Relaxed structures from a DFT study of CO2 adsorbed on TiN(111), with a full layer of NH in the places of the next N

They can include metastable forms and reference structures, such as a clean host or a free molecule. Learned potentials proposed many of the starting structures, and made any amorphous part.

A slab (CH12N48O14Ti48), relaxed in r2SCAN+rVV10 with the first 48 atoms held:
123
Lattice="10.3475 0 0 -5.1737 8.9612 0 0 0 27" pbc="T T F"
O 1.725 0 5
O 6.898 0 5
O -0.862 1.494 5
O 4.311 1.494 5
O 1.725 2.987 5
O 6.898 2.987 5
O -0.862 4.481 5
O 4.311 4.481 5
O -3.449 5.974 5
O 1.725 5.974 5
O -0.862 7.468 5
O 4.311 7.468 5
Ti 3.449 0 5.95
Ti 8.623 0 5.95
Ti 0.862 1.494 5.95
Ti 6.036 1.494 5.95
Ti -1.725 2.987 5.95
Ti 3.449 2.987 5.95
Ti 0.862 4.481 5.95
Ti 6.036 4.481 5.95
Ti -1.725 5.974 5.95
Ti 3.449 5.974 5.95
Ti -4.311 7.468 5.95
Ti 0.862 7.468 5.95
N 0 0 7.17
N 5.174 0 7.17
N 2.587 1.494 7.17
N 7.761 1.494 7.17
N 0 2.987 7.17
N 5.174 2.987 7.17
N -2.587 4.481 7.17
N 2.587 4.481 7.17
N 0 5.974 7.17
N 5.174 5.974 7.17
N -2.587 7.468 7.17
N 2.587 7.468 7.17
Ti 1.725 0 8.389
Ti 6.898 0 8.389
Ti -0.862 1.494 8.389
Ti 4.311 1.494 8.389
Ti 1.725 2.987 8.389
Ti 6.898 2.987 8.389
Ti -0.862 4.481 8.389
Ti 4.311 4.481 8.389
Ti -3.449 5.974 8.389
Ti 1.725 5.974 8.389
Ti -0.862 7.468 8.389
Ti 4.311 7.468 8.389
N 3.449 0 9.611
N 8.623 0 9.611
N 0.863 1.494 9.61
N 6.036 1.494 9.61
N -1.724 2.987 9.61
N 3.449 2.988 9.61
N 0.862 4.481 9.611
N 6.036 4.481 9.611
N -1.725 5.974 9.611
N 3.45 5.974 9.611
N -4.311 7.468 9.611
N 0.862 7.468 9.611
Ti 0 0.002 10.836
Ti 5.176 0.002 10.833
Ti 2.587 1.496 10.834
Ti 7.761 1.494 10.833
Ti 0 2.988 10.834
Ti 5.173 2.986 10.833
Ti -2.586 4.482 10.836
Ti 2.587 4.481 10.835
Ti 0.001 5.975 10.835
Ti 5.175 5.976 10.838
Ti -2.587 7.467 10.838
Ti 2.587 7.468 10.835
N 6.898 2.986 12.049
N 4.311 4.48 12.05
N 1.724 0 12.052
N 6.898 0.001 12.052
N -0.862 1.493 12.05
N 4.313 1.495 12.05
N 1.725 2.988 12.052
N -0.862 4.482 12.052
N -3.448 5.976 12.057
N 1.724 5.975 12.052
N -0.862 7.467 12.051
N 4.313 7.468 12.053
Ti 3.453 0.008 13.274
Ti 8.625 0.003 13.283
Ti 0.868 1.497 13.285
Ti 6.039 1.499 13.287
Ti -1.719 2.985 13.274
Ti 3.453 2.994 13.286
Ti 0.863 4.485 13.286
Ti 6.038 4.485 13.28
Ti -1.725 5.975 13.294
Ti 3.448 5.98 13.283
Ti -4.309 7.47 13.296
Ti 0.861 7.472 13.286
N 0.001 0.002 14.358
N 5.172 0.001 14.355
N 2.589 1.495 14.354
N 7.762 1.496 14.356
N 0 2.987 14.355
N 5.176 2.99 14.358
N -2.586 4.477 14.354
N 2.588 4.483 14.356
N -0.001 5.976 14.359
N 5.17 5.974 14.353
N -2.586 7.472 14.354
N 2.586 7.469 14.355
H 10.334 0.002 15.373
H 2.593 1.486 15.369
H 7.755 1.478 15.37
H -0.004 2.977 15.369
H 5.173 2.993 15.373
H 7.756 4.359 15.36
H 2.583 4.475 15.371
H 5.138 5.926 15.365
H -0.014 5.974 15.374
H -2.517 7.526 15.363
H 2.577 7.457 15.369
H -0.011 8.952 15.37
O 6.311 5.216 17.443
C -3.052 5.831 17.456
O -2.066 6.444 17.491

A slab (CH12N48O14Ti48), relaxed in r2SCAN+rVV10 with the first 48 atoms held:
123
Lattice="10.3475 0 0 -5.1737 8.9612 0 0 0 27" pbc="T T F"
O 1.725 0 5
O 6.898 0 5
O -0.862 1.494 5
O 4.311 1.494 5
O 1.725 2.987 5
O 6.898 2.987 5
O -0.862 4.481 5
O 4.311 4.481 5
O -3.449 5.974 5
O 1.725 5.974 5
O -0.862 7.468 5
O 4.311 7.468 5
Ti 3.449 0 5.95
Ti 8.623 0 5.95
Ti 0.862 1.494 5.95
Ti 6.036 1.494 5.95
Ti -1.725 2.987 5.95
Ti 3.449 2.987 5.95
Ti 0.862 4.481 5.95
Ti 6.036 4.481 5.95
Ti -1.725 5.974 5.95
Ti 3.449 5.974 5.95
Ti -4.311 7.468 5.95
Ti 0.862 7.468 5.95
N 0 0 7.17
N 5.174 0 7.17
N 2.587 1.494 7.17
N 7.761 1.494 7.17
N 0 2.987 7.17
N 5.174 2.987 7.17
N -2.587 4.481 7.17
N 2.587 4.481 7.17
N 0 5.974 7.17
N 5.174 5.974 7.17
N -2.587 7.468 7.17
N 2.587 7.468 7.17
Ti 1.725 0 8.389
Ti 6.898 0 8.389
Ti -0.862 1.494 8.389
Ti 4.311 1.494 8.389
Ti 1.725 2.987 8.389
Ti 6.898 2.987 8.389
Ti -0.862 4.481 8.389
Ti 4.311 4.481 8.389
Ti -3.449 5.974 8.389
Ti 1.725 5.974 8.389
Ti -0.862 7.468 8.389
Ti 4.311 7.468 8.389
N 3.45 0 9.61
N 8.623 0 9.611
N 0.862 1.494 9.61
N 6.036 1.494 9.61
N -1.725 2.987 9.61
N 3.449 2.988 9.611
N 0.863 4.481 9.611
N 6.036 4.481 9.611
N -1.725 5.975 9.61
N 3.449 5.974 9.611
N -4.312 7.468 9.611
N 0.863 7.468 9.611
Ti 0 0.001 10.837
Ti 5.174 0.002 10.834
Ti 2.588 1.494 10.833
Ti 7.761 1.496 10.835
Ti 0.001 2.988 10.834
Ti 5.175 2.987 10.834
Ti -2.586 4.481 10.834
Ti 2.587 4.481 10.837
Ti -0.001 5.975 10.833
Ti 5.173 5.976 10.838
Ti -2.585 7.469 10.834
Ti 2.589 7.469 10.838
N 1.726 0 12.05
N -3.448 5.975 12.05
N 6.899 0.002 12.05
N -0.863 1.495 12.051
N 4.312 1.494 12.052
N 1.726 2.989 12.05
N 6.899 2.986 12.051
N -0.863 4.481 12.052
N 4.311 4.482 12.052
N 1.726 5.974 12.052
N -0.863 7.468 12.051
N 4.311 7.468 12.058
Ti 3.449 0.003 13.286
Ti 8.627 0.003 13.289
Ti 0.868 1.504 13.273
Ti 6.04 1.493 13.286
Ti -1.722 2.989 13.286
Ti 3.453 2.991 13.284
Ti 0.863 4.487 13.284
Ti 6.039 4.48 13.278
Ti -1.727 5.978 13.286
Ti 3.452 5.979 13.298
Ti -4.311 7.472 13.286
Ti 0.86 7.47 13.277
N 0.003 0.004 14.355
N 2.586 1.495 14.355
N 7.762 1.492 14.359
N 0.001 2.987 14.355
N 5.175 2.987 14.355
N -2.588 4.481 14.356
N 2.587 4.481 14.358
N -0.001 5.975 14.354
N 5.176 5.971 14.354
N -2.589 7.468 14.359
N 2.583 7.468 14.354
N 0.001 8.96 14.356
H 0.063 0.08 15.363
H 2.588 1.488 15.37
H 7.756 1.472 15.374
H -0.004 2.985 15.37
H 5.177 2.977 15.369
H 2.575 4.462 15.373
H 7.752 4.472 15.37
H 5.237 5.933 15.365
H -0.011 5.972 15.369
H -2.605 7.454 15.373
H 2.512 7.498 15.364
H -0.004 8.948 15.37
O 5.454 7.201 17.457
C 4.426 7.741 17.456
O 3.4 8.284 17.475

A slab (CH12N48O14Ti48), relaxed in r2SCAN+rVV10 with the first 48 atoms held:
123
Lattice="10.3475 0 0 -5.1737 8.9612 0 0 0 27" pbc="T T F"
O 1.725 0 5
O 6.898 0 5
O -0.862 1.494 5
O 4.311 1.494 5
O 1.725 2.987 5
O 6.898 2.987 5
O -0.862 4.481 5
O 4.311 4.481 5
O -3.449 5.974 5
O 1.725 5.974 5
O -0.862 7.468 5
O 4.311 7.468 5
Ti 3.449 0 5.95
Ti 8.623 0 5.95
Ti 0.862 1.494 5.95
Ti 6.036 1.494 5.95
Ti -1.725 2.987 5.95
Ti 3.449 2.987 5.95
Ti 0.862 4.481 5.95
Ti 6.036 4.481 5.95
Ti -1.725 5.974 5.95
Ti 3.449 5.974 5.95
Ti -4.311 7.468 5.95
Ti 0.862 7.468 5.95
N 0 0 7.17
N 5.174 0 7.17
N 2.587 1.494 7.17
N 7.761 1.494 7.17
N 0 2.987 7.17
N 5.174 2.987 7.17
N -2.587 4.481 7.17
N 2.587 4.481 7.17
N 0 5.974 7.17
N 5.174 5.974 7.17
N -2.587 7.468 7.17
N 2.587 7.468 7.17
Ti 1.725 0 8.389
Ti 6.898 0 8.389
Ti -0.862 1.494 8.389
Ti 4.311 1.494 8.389
Ti 1.725 2.987 8.389
Ti 6.898 2.987 8.389
Ti -0.862 4.481 8.389
Ti 4.311 4.481 8.389
Ti -3.449 5.974 8.389
Ti 1.725 5.974 8.389
Ti -0.862 7.468 8.389
Ti 4.311 7.468 8.389
N 3.449 0 9.611
N 8.623 0 9.611
N 0.862 1.493 9.611
N 6.036 1.494 9.61
N -1.725 2.987 9.61
N 3.449 2.988 9.61
N 0.862 4.481 9.61
N 6.036 4.481 9.611
N -1.725 5.975 9.611
N 3.45 5.975 9.611
N -4.311 7.468 9.611
N 0.863 7.468 9.61
Ti 5.176 0 10.833
Ti 2.588 1.495 10.835
Ti 7.761 1.496 10.834
Ti -0.001 2.989 10.834
Ti 5.172 2.987 10.833
Ti -2.586 4.481 10.835
Ti 2.587 4.48 10.834
Ti 0.002 5.976 10.833
Ti 5.176 5.977 10.838
Ti -2.587 7.469 10.836
Ti 2.587 7.469 10.836
Ti -5.172 8.96 10.838
N 4.311 4.48 12.05
N -0.861 7.468 12.049
N 6.898 0 12.052
N -0.863 1.495 12.05
N 4.312 1.495 12.051
N 1.725 2.988 12.05
N 6.899 2.987 12.05
N -0.862 4.48 12.051
N -3.45 5.977 12.054
N 1.724 5.975 12.051
N 4.314 7.468 12.057
N -3.45 8.959 12.054
Ti 3.45 0.009 13.276
Ti 8.623 0.003 13.284
Ti 0.867 1.5 13.277
Ti 6.037 1.497 13.282
Ti -1.721 2.989 13.288
Ti 3.453 2.993 13.289
Ti 0.864 4.485 13.282
Ti 6.041 4.481 13.277
Ti -1.723 5.973 13.277
Ti 3.45 5.979 13.284
Ti -4.309 7.471 13.309
Ti 0.86 7.472 13.287
N -0.002 0.005 14.356
N 5.171 0 14.356
N 2.587 1.496 14.354
N 7.761 1.494 14.357
N 0.001 2.987 14.355
N 5.175 2.989 14.355
N -2.587 4.48 14.354
N 2.587 4.482 14.357
N -0.003 5.976 14.356
N 5.171 5.971 14.355
N -2.585 7.469 14.359
N 2.584 7.469 14.355
H 5.17 0.004 15.371
H -0.008 0.072 15.367
H 2.569 1.474 15.368
H 7.751 1.49 15.371
H 0.001 2.976 15.37
H 5.176 2.982 15.37
H 2.578 4.468 15.371
H 7.741 4.482 15.368
H 5.163 5.883 15.365
H -0.003 5.954 15.37
H -2.465 7.465 15.365
H 2.578 7.459 15.369
O 6.301 6.281 17.468
C -4.012 7.441 17.45
O -3.975 8.602 17.453

A slab (CH12N48O14Ti48), relaxed in r2SCAN+rVV10 with the first 48 atoms held:
123
Lattice="10.3475 0 0 -5.1737 8.9612 0 0 0 27" pbc="T T F"
O 1.725 0 5
O 6.898 0 5
O -0.862 1.494 5
O 4.311 1.494 5
O 1.725 2.987 5
O 6.898 2.987 5
O -0.862 4.481 5
O 4.311 4.481 5
O -3.449 5.974 5
O 1.725 5.974 5
O -0.862 7.468 5
O 4.311 7.468 5
Ti 3.449 0 5.95
Ti 8.623 0 5.95
Ti 0.862 1.494 5.95
Ti 6.036 1.494 5.95
Ti -1.725 2.987 5.95
Ti 3.449 2.987 5.95
Ti 0.862 4.481 5.95
Ti 6.036 4.481 5.95
Ti -1.725 5.974 5.95
Ti 3.449 5.974 5.95
Ti -4.311 7.468 5.95
Ti 0.862 7.468 5.95
N 0 0 7.17
N 5.174 0 7.17
N 2.587 1.494 7.17
N 7.761 1.494 7.17
N 0 2.987 7.17
N 5.174 2.987 7.17
N -2.587 4.481 7.17
N 2.587 4.481 7.17
N 0 5.974 7.17
N 5.174 5.974 7.17
N -2.587 7.468 7.17
N 2.587 7.468 7.17
Ti 1.725 0 8.389
Ti 6.898 0 8.389
Ti -0.862 1.494 8.389
Ti 4.311 1.494 8.389
Ti 1.725 2.987 8.389
Ti 6.898 2.987 8.389
Ti -0.862 4.481 8.389
Ti 4.311 4.481 8.389
Ti -3.449 5.974 8.389
Ti 1.725 5.974 8.389
Ti -0.862 7.468 8.389
Ti 4.311 7.468 8.389
N 3.452 0.002 9.607
N 8.622 0.002 9.612
N 0.859 1.5 9.611
N 6.038 1.494 9.614
N 3.448 2.989 9.613
N 8.622 2.987 9.612
N 0.864 4.482 9.611
N 6.03 4.474 9.61
N -1.724 5.972 9.607
N 3.449 5.974 9.615
N 0.872 7.469 9.611
N 6.034 7.467 9.607
Ti 0.002 0.001 10.83
Ti 2.587 1.49 10.827
Ti 7.764 1.496 10.838
Ti -0.005 2.999 10.841
Ti 2.585 4.479 10.838
Ti 7.749 4.482 10.829
Ti 0.006 5.982 10.829
Ti 5.183 5.973 10.833
Ti -2.587 7.472 10.806
Ti -0.003 8.957 10.829
Ti 5.167 2.981 10.852
Ti 2.6 7.472 10.852
N -0.862 4.482 12.045
N -3.448 5.98 12.04
N -0.865 7.472 12.037
N -3.445 8.958 12.034
N 4.307 1.489 12.057
N 9.482 1.493 12.057
N 1.725 2.99 12.056
N 6.899 2.988 12.062
N 4.313 4.479 12.062
N 1.723 5.973 12.061
N 4.318 7.47 12.057
N 1.725 8.959 12.06
Ti 3.471 0.043 13.239
Ti -1.704 5.942 13.206
Ti 5.995 7.47 13.232
Ti 8.646 0.007 13.324
Ti 0.858 1.509 13.274
Ti 6.043 1.484 13.293
Ti 3.44 2.98 13.315
Ti 8.611 3.001 13.31
Ti 0.859 4.508 13.322
Ti 6.042 4.474 13.31
Ti 3.461 5.968 13.291
Ti 0.869 7.462 13.308
N 2.581 1.476 14.339
N -2.585 4.494 14.335
N -0.01 5.979 14.329
N -5.16 8.959 14.335
N 7.759 1.491 14.364
N -0.004 2.995 14.353
N 5.171 2.981 14.359
N 2.591 4.479 14.365
N 5.198 5.985 14.355
O -2.582 7.459 14.409
N 2.593 7.468 14.357
N -0.021 8.945 14.354
H 2.503 1.241 15.33
H -2.461 4.802 15.308
H -0.402 6.065 15.288
H -4.867 8.875 15.313
H 7.768 1.503 15.379
H 0.003 2.965 15.368
H 5.177 2.971 15.374
H 2.564 4.475 15.379
H 5.23 6.037 15.369
H 2.577 7.447 15.372
H -0.087 8.918 15.368
C -2.592 7.493 15.885
N -1.904 6.508 16.391
O -3.23 8.426 16.378
H -1.947 6.596 17.402

A slab (CH12N48O14Ti48), relaxed in rev-vdW-DF2 with the first 48 atoms held:
123
Lattice="10.362 0 0 -5.181 8.9737 0 0 0 27.0378" pbc="T T F"
O 1.727 0 5.007
O 6.908 0 5.007
O -0.863 1.496 5.007
O 4.317 1.496 5.007
O 1.727 2.991 5.007
O 6.908 2.991 5.007
O -0.863 4.487 5.007
O 4.317 4.487 5.007
O -3.454 5.982 5.007
O 1.727 5.982 5.007
O -0.863 7.479 5.007
O 4.317 7.479 5.007
Ti 3.454 0 5.958
Ti 8.635 0 5.958
Ti 0.863 1.496 5.958
Ti 6.045 1.496 5.958
Ti -1.727 2.991 5.958
Ti 3.454 2.991 5.958
Ti 0.863 4.487 5.958
Ti 6.045 4.487 5.958
Ti -1.727 5.982 5.958
Ti 3.454 5.982 5.958
Ti -4.317 7.479 5.958
Ti 0.863 7.479 5.958
N 0 0 7.18
N 5.181 0 7.18
N 2.591 1.496 7.18
N 7.772 1.496 7.18
N 0 2.991 7.18
N 5.181 2.991 7.18
N -2.591 4.487 7.18
N 2.591 4.487 7.18
N 0 5.982 7.18
N 5.181 5.982 7.18
N -2.591 7.479 7.18
N 2.591 7.479 7.18
Ti 1.727 0 8.401
Ti 6.908 0 8.401
Ti -0.863 1.496 8.401
Ti 4.317 1.496 8.401
Ti 1.727 2.991 8.401
Ti 6.908 2.991 8.401
Ti -0.863 4.487 8.401
Ti 4.317 4.487 8.401
Ti -3.454 5.982 8.401
Ti 1.727 5.982 8.401
Ti -0.863 7.479 8.401
Ti 4.317 7.479 8.401
N 3.454 0.001 9.624
N 8.636 0.001 9.624
N 0.864 1.496 9.624
N 6.044 1.496 9.623
N -1.726 2.991 9.624
N 3.454 2.991 9.624
N 0.864 4.487 9.624
N 6.045 4.487 9.623
N -1.727 5.983 9.623
N 3.454 5.983 9.623
N -4.317 7.479 9.624
N 0.864 7.479 9.623
Ti 5.183 2.993 10.849
Ti -2.59 4.488 10.849
Ti 2.591 4.489 10.85
Ti 0.001 5.984 10.85
Ti 5.181 5.982 10.85
Ti 2.591 7.479 10.85
Ti 0.002 0.002 10.853
Ti 5.183 0.002 10.85
Ti 2.591 1.496 10.853
Ti 7.772 1.497 10.85
Ti 0.001 2.994 10.852
Ti -2.59 7.48 10.852
N 1.728 0.001 12.072
N 6.907 0.001 12.067
N -0.862 1.497 12.069
N 4.319 1.496 12.066
N 1.726 2.991 12.068
N 6.908 2.992 12.068
N -0.863 4.487 12.067
N 4.319 4.489 12.067
N -3.454 5.982 12.066
N 1.727 5.984 12.068
N -0.862 7.479 12.067
N 4.317 7.478 12.066
Ti 3.454 0.001 13.304
Ti 8.633 0.005 13.295
Ti 0.866 1.497 13.312
Ti 6.042 1.5 13.301
Ti -1.726 2.993 13.299
Ti 3.457 2.999 13.291
Ti 0.868 4.49 13.3
Ti 6.047 4.491 13.301
Ti -1.722 5.98 13.291
Ti 3.457 5.989 13.3
Ti -4.315 7.481 13.299
Ti 0.864 7.482 13.301
N 5.179 0.002 14.384
N 10.358 0 14.38
N 2.592 1.5 14.379
N 7.771 1.497 14.381
N 0 2.993 14.384
N 5.179 2.992 14.381
N -2.589 4.489 14.381
N 2.592 4.488 14.38
N -0.001 5.983 14.381
N 5.182 5.985 14.383
N -2.589 7.476 14.38
N 2.591 7.48 14.382
H 5.17 0 15.409
H 2.658 1.538 15.399
H 7.763 1.485 15.404
H -0.012 2.995 15.408
H 5.173 2.986 15.405
H 2.595 4.482 15.404
H 7.767 4.475 15.405
H -0.001 5.974 15.405
H 5.177 5.985 15.407
H -2.572 7.392 15.4
H 2.587 7.475 15.405
H 5.132 8.93 15.4
O 2.968 0.49 17.631
O -4.239 8.294 17.618
C -3.226 8.879 17.618

A slab (CH12N48O14Ti48), relaxed in vdW-DF2 with the first 48 atoms held:
123
Lattice="10.6041 0 0 -5.3021 9.1834 0 0 0 27.6696" pbc="T T F"
O 1.768 0 5.124
O 7.069 0 5.124
O -0.883 1.531 5.124
O 4.418 1.531 5.124
O 1.768 3.061 5.124
O 7.069 3.061 5.124
O -0.883 4.592 5.124
O 4.418 4.592 5.124
O -3.535 6.122 5.124
O 1.768 6.122 5.124
O -0.883 7.653 5.124
O 4.418 7.653 5.124
Ti 3.534 0 6.098
Ti 8.837 0 6.098
Ti 0.883 1.531 6.098
Ti 6.186 1.531 6.098
Ti -1.768 3.061 6.098
Ti 3.534 3.061 6.098
Ti 0.883 4.592 6.098
Ti 6.186 4.592 6.098
Ti -1.768 6.122 6.098
Ti 3.534 6.122 6.098
Ti -4.418 7.653 6.098
Ti 0.883 7.653 6.098
N 0 0 7.348
N 5.302 0 7.348
N 2.651 1.531 7.348
N 7.953 1.531 7.348
N 0 3.061 7.348
N 5.302 3.061 7.348
N -2.651 4.592 7.348
N 2.651 4.592 7.348
N 0 6.122 7.348
N 5.302 6.122 7.348
N -2.651 7.653 7.348
N 2.651 7.653 7.348
Ti 1.768 0 8.597
Ti 7.069 0 8.597
Ti -0.883 1.531 8.597
Ti 4.418 1.531 8.597
Ti 1.768 3.061 8.597
Ti 7.069 3.061 8.597
Ti -0.883 4.592 8.597
Ti 4.418 4.592 8.597
Ti -3.535 6.122 8.597
Ti 1.768 6.122 8.597
Ti -0.883 7.653 8.597
Ti 4.418 7.653 8.597
N 3.534 0.001 9.848
N 8.837 0.001 9.848
N 0.884 1.531 9.848
N 6.186 1.531 9.847
N -1.767 3.062 9.847
N 3.534 3.061 9.848
N 0.884 4.592 9.848
N 6.186 4.592 9.847
N -1.767 6.123 9.847
N 3.535 6.123 9.847
N -4.418 7.654 9.848
N 0.884 7.653 9.847
Ti 0.002 0.002 11.105
Ti 5.305 0.001 11.102
Ti 2.65 1.531 11.106
Ti 7.953 1.532 11.101
Ti 0 3.063 11.105
Ti 5.304 3.062 11.102
Ti -2.65 4.593 11.102
Ti 2.652 4.594 11.102
Ti 0 6.124 11.101
Ti 5.302 6.122 11.103
Ti -2.651 7.654 11.104
Ti 2.651 7.653 11.101
N 7.068 0 12.345
N -0.883 1.532 12.347
N 4.419 1.531 12.345
N 1.767 3.061 12.347
N 7.069 3.062 12.346
N -0.883 4.591 12.345
N 4.419 4.593 12.346
N 1.767 6.123 12.346
N 7.069 6.122 12.345
N -0.883 7.654 12.345
N 4.418 7.652 12.344
N 1.767 0.001 12.351
Ti 3.535 0.002 13.614
Ti 8.834 0.005 13.605
Ti 0.886 1.533 13.628
Ti 6.183 1.534 13.617
Ti -1.767 3.062 13.615
Ti 3.537 3.068 13.61
Ti 0.887 4.595 13.614
Ti 6.187 4.596 13.617
Ti -1.763 6.12 13.606
Ti 3.538 6.129 13.617
Ti -4.415 7.657 13.617
Ti 0.884 7.656 13.617
N 5.3 0.001 14.697
N 10.6 0.001 14.693
N 2.653 1.534 14.693
N 7.952 1.53 14.693
N -0.001 3.062 14.698
N 5.301 3.062 14.695
N -2.65 4.592 14.694
N 2.652 4.593 14.694
N -0.001 6.122 14.694
N 5.303 6.125 14.697
N -2.649 7.65 14.693
N 2.652 7.655 14.694
H 5.29 0 15.716
H 2.7 1.547 15.71
H 7.947 1.52 15.713
H -0.009 3.069 15.717
H 5.295 3.057 15.714
H 2.654 4.589 15.713
H 7.951 4.586 15.714
H -0.001 6.117 15.714
H 5.299 6.129 15.717
H -2.609 7.595 15.71
H 2.651 7.654 15.714
H 5.235 9.146 15.708
O 2.782 0.348 17.931
O -4.54 8.343 17.943
C -3.53 8.937 17.932

A slab (CH12N48O14Ti48), relaxed in rev-vdW-DF2 with the first 48 atoms held:
123
Lattice="10.362 0 0 -5.181 8.9737 0 0 0 27.0378" pbc="T T F"
O 1.727 0 5.007
O 6.908 0 5.007
O -0.863 1.496 5.007
O 4.317 1.496 5.007
O 1.727 2.991 5.007
O 6.908 2.991 5.007
O -0.863 4.487 5.007
O 4.317 4.487 5.007
O -3.454 5.982 5.007
O 1.727 5.982 5.007
O -0.863 7.479 5.007
O 4.317 7.479 5.007
Ti 3.454 0 5.958
Ti 8.635 0 5.958
Ti 0.863 1.496 5.958
Ti 6.045 1.496 5.958
Ti -1.727 2.991 5.958
Ti 3.454 2.991 5.958
Ti 0.863 4.487 5.958
Ti 6.045 4.487 5.958
Ti -1.727 5.982 5.958
Ti 3.454 5.982 5.958
Ti -4.317 7.479 5.958
Ti 0.863 7.479 5.958
N 0 0 7.18
N 5.181 0 7.18
N 2.591 1.496 7.18
N 7.772 1.496 7.18
N 0 2.991 7.18
N 5.181 2.991 7.18
N -2.591 4.487 7.18
N 2.591 4.487 7.18
N 0 5.982 7.18
N 5.181 5.982 7.18
N -2.591 7.479 7.18
N 2.591 7.479 7.18
Ti 1.727 0 8.401
Ti 6.908 0 8.401
Ti -0.863 1.496 8.401
Ti 4.317 1.496 8.401
Ti 1.727 2.991 8.401
Ti 6.908 2.991 8.401
Ti -0.863 4.487 8.401
Ti 4.317 4.487 8.401
Ti -3.454 5.982 8.401
Ti 1.727 5.982 8.401
Ti -0.863 7.479 8.401
Ti 4.317 7.479 8.401
N 3.457 0.002 9.62
N 8.635 0.002 9.625
N 0.86 1.502 9.624
N 6.046 1.496 9.628
N 3.453 2.993 9.626
N 8.634 2.991 9.624
N 0.865 4.488 9.624
N 6.039 4.48 9.623
N -1.726 5.981 9.62
N 3.454 5.982 9.628
N 0.873 7.48 9.624
N 6.042 7.478 9.62
Ti 0.003 0.001 10.845
Ti 2.59 1.494 10.843
Ti 7.761 4.487 10.844
Ti 0.007 5.991 10.844
Ti 5.189 5.982 10.848
Ti -2.59 7.482 10.824
Ti -0.001 8.969 10.846
Ti 7.775 1.498 10.855
Ti -0.005 3.002 10.856
Ti 5.174 2.985 10.866
Ti 2.589 4.486 10.854
Ti 2.603 7.483 10.867
N 4.313 1.491 12.073
N 9.496 1.497 12.073
N 1.728 2.995 12.072
N 6.909 2.992 12.077
N -0.864 4.489 12.061
N 4.319 4.484 12.077
N -3.454 5.988 12.055
N 1.726 5.983 12.077
N -0.866 7.482 12.054
N 4.325 7.48 12.074
N -3.451 8.97 12.051
N 1.729 8.972 12.077
Ti -1.708 5.952 13.22
Ti 3.476 0.041 13.256
Ti 8.656 0.006 13.337
Ti 0.859 1.51 13.286
Ti 6.052 1.487 13.307
Ti 3.445 2.982 13.333
Ti 8.623 3.007 13.33
Ti 0.861 4.511 13.333
Ti 6.052 4.481 13.323
Ti 3.464 5.975 13.307
Ti 0.87 7.472 13.322
Ti 6.004 7.48 13.254
N 2.586 1.481 14.364
N 7.771 1.493 14.391
N -0.004 2.999 14.38
N 5.179 2.985 14.385
N -2.588 4.499 14.358
N 2.595 4.486 14.391
N -0.011 5.987 14.357
N 5.204 5.993 14.38
O -2.585 7.47 14.438
N 2.597 7.477 14.384
N -5.166 8.972 14.363
N -0.02 8.959 14.379
H -2.462 4.84 15.335
H -0.388 6.055 15.329
H 2.505 1.222 15.36
H 7.779 1.508 15.415
H 0.005 2.969 15.404
H 5.189 2.979 15.409
H 2.567 4.481 15.414
H 5.233 6.036 15.404
H 2.583 7.458 15.408
H -4.893 8.901 15.357
H -0.081 8.948 15.403
C -2.601 7.497 15.929
N -1.977 6.46 16.431
O -3.187 8.471 16.427
H -2.019 6.532 17.453
